Relaxed surfaces of Ca3Pd4As4 (Immm)

Miller indices refer to the conventional cell with roughly a = 4.2 Å, b = 4.3 Å, c = 25.1 Å. A slab's termination, or an adsorbate's site, needn't be the most stable one. Unless it was free, the lattice is the bulk crystal's, which may come from another functional.

A (017) slab (16 As, 12 Ca and 16 Pd atoms), relaxed in r2SCAN:
44
Lattice="4.2695 0 0 2.1347 19.1459 0 0 0 24.4828" pbc="T T F"
Pd 2.135 14.901 7.805
As 2.135 17.406 7.791
As 2.135 3.769 7.905
Pd 4.269 9.257 8.055
As 2.135 8.29 8.219
Ca 4.269 6.033 8.326
Ca 2.135 11.559 8.277
As 4.269 13.821 8.314
Ca 2.135 0.618 8.356
Pd 4.269 2.952 8.629
Pd 4.269 16.5 8.638
Pd 2.135 18.09 10.174
Pd 4.269 12.45 10.358
As 4.269 1.424 10.476
As 2.135 7.049 10.527
Ca 2.135 14.82 10.723
Ca 2.135 3.859 10.98
Ca 4.269 9.34 10.952
As 4.269 17.182 11.182
As 2.135 11.737 11.304
Pd 4.269 6.247 11.456
Pd 2.135 0.531 11.632
Pd 4.269 2.172 12.851
Pd 4.269 15.602 13.027
As 2.135 10.112 13.179
As 4.269 4.667 13.301
Ca 4.269 12.509 13.531
Ca 2.135 17.99 13.503
Ca 2.135 7.029 13.76
As 2.135 1.279 14.007
As 2.135 14.8 13.956
Pd 4.269 9.399 14.125
Pd 2.135 3.759 14.309
Pd 4.269 5.349 15.845
Pd 4.269 18.897 15.853
Ca 4.269 2.085 16.127
As 4.269 8.029 16.169
Ca 2.135 10.29 16.206
Ca 4.269 15.816 16.157
As 2.135 13.559 16.264
Pd 4.269 12.592 16.428
As 2.135 18.08 16.577
As 2.135 4.443 16.692
Pd 2.135 6.948 16.678

A (013) slab (12 As, 9 Ca and 12 Pd atoms), relaxed in r2SCAN:
33
Lattice="4.2695 0 0 2.1347 13.9937 0 0 0 26.5648" pbc="T T F"
Ca 4.269 10.668 7.875
As 4.269 13.726 8.386
Pd 2.135 12.658 8.73
Pd 2.135 8.328 8.896
As 4.269 7.104 9.109
Ca 4.269 1.695 9.596
As 2.135 10.562 9.964
Pd 4.269 4.94 10.305
As 2.135 3.788 10.52
Pd 4.269 9.212 10.544
Ca 4.269 12.594 11.252
Ca 2.135 6.862 11.586
As 2.135 1.742 12.033
Pd 2.135 10.189 12.438
Pd 4.269 0.66 12.529
As 4.269 8.852 13.011
Ca 4.269 3.66 13.282
As 2.135 12.463 13.554
Pd 4.269 6.661 14.036
Pd 4.269 11.126 14.127
As 2.135 5.579 14.531
Ca 2.135 0.459 14.979
Ca 2.135 8.721 15.313
As 2.135 3.533 16.044
Pd 2.135 12.102 16.021
Pd 4.269 2.381 16.26
As 4.269 10.753 16.6
Ca 4.269 5.626 16.969
As 4.269 0.217 17.456
Pd 4.269 12.986 17.669
Pd 4.269 8.657 17.835
As 2.135 7.589 18.179
Ca 2.135 10.647 18.69

A (114) slab (16 As, 12 Ca and 16 Pd atoms), relaxed in r2SCAN:
44
Lattice="5.9416 0 0 -2.7766 13.8806 0 0 0 24.5142" pbc="T T F"
As 1.381 7.61 7.474
As 3.152 11.412 7.643
Pd 1.37 1.585 8.135
Ca -1.508 8.638 8.076
Ca 0.005 12.494 8.289
Pd 0.022 5.818 8.492
Pd 2.795 5.884 8.523
Pd 1.547 9.804 8.5
As 2.963 13.69 8.504
Ca 4.402 2.792 8.61
As 1.477 3.815 8.958
As 4.4 6.333 10.281
As -0.02 10.149 10.348
Pd 4.315 0.245 10.446
Ca 1.414 7.433 10.772
Pd -0.101 4.332 10.943
Ca 2.948 11.324 10.869
Pd 2.897 4.358 10.977
Ca 1.322 1.405 11.084
Pd -1.563 8.539 11.3
As 0.018 12.45 11.385
As 4.312 2.377 11.627
As 1.338 5.152 12.888
As 2.855 8.959 13.129
Pd -1.505 12.87 13.214
Ca 4.328 6.124 13.43
Pd 2.753 3.171 13.537
Pd -0.19 3.197 13.571
Ca -0.074 10.086 13.645
Ca 4.236 0.096 13.742
Pd 1.336 7.284 14.068
As 1.25 1.196 14.233
As 2.893 11.26 14.166
As 4.173 3.715 15.556
Ca 1.248 4.737 15.904
Pd 2.855 1.645 15.991
Pd -0.314 1.711 16.022
As -0.089 7.72 16.01
Pd 1.326 11.606 16.014
Ca 2.869 8.915 16.225
Pd 4.28 5.944 16.379
Ca -1.56 12.772 16.438
As -0.278 9.998 16.871
As 1.492 13.799 17.04

A (015) slab (16 As, 12 Ca and 16 Pd atoms), relaxed in r2SCAN with the first 16 atoms held:
44
Lattice="4.2695 0 0 2.1347 16.2518 0 0 0 27.817" pbc="T T F"
Pd 4.269 8.413 11.615
As 2.135 7.541 12.333
Pd 2.135 14.028 12.344
Ca 2.135 10.733 12.381
As 4.269 0.217 13.011
As 4.269 12.916 13.26
Ca 2.135 2.4 13.89
As 2.135 5.592 13.938
Pd 4.269 15.356 13.927
Pd 4.269 4.719 14.656
Ca 4.269 7.88 14.731
Pd 4.269 11.04 14.805
Pd 4.269 0.403 15.534
As 2.135 10.168 15.523
Ca 2.135 13.359 15.571
As 4.269 2.843 16.201
As 2.135 0.262 7.665
Ca 4.269 13.426 7.847
Pd 2.135 15.549 8.246
Ca 4.269 2.414 8.408
Pd 4.269 5.685 8.643
As 2.135 4.712 8.676
Ca 2.135 7.917 9.348
Pd 2.135 11.295 9.382
As 4.269 10.099 9.753
As 2.135 13.756 9.885
As 2.135 3.066 10.73
Pd 4.269 12.599 10.717
Ca 4.269 16.047 10.723
Pd 4.269 2.103 11.487
Ca 4.269 5.245 11.534
As 4.269 15.588 16.447
Pd 2.135 1.797 17.09
Ca 2.135 5.173 17.055
As 2.135 8.439 17.346
Pd 4.269 7.357 17.776
Ca 4.269 10.662 17.882
Pd 4.269 13.778 18.04
As 2.135 12.855 18.621
Ca 2.135 16.01 18.672
Pd 4.269 3.047 18.763
As 4.269 5.53 19.4
As 2.135 2.02 19.562
Pd 2.135 4.457 19.893
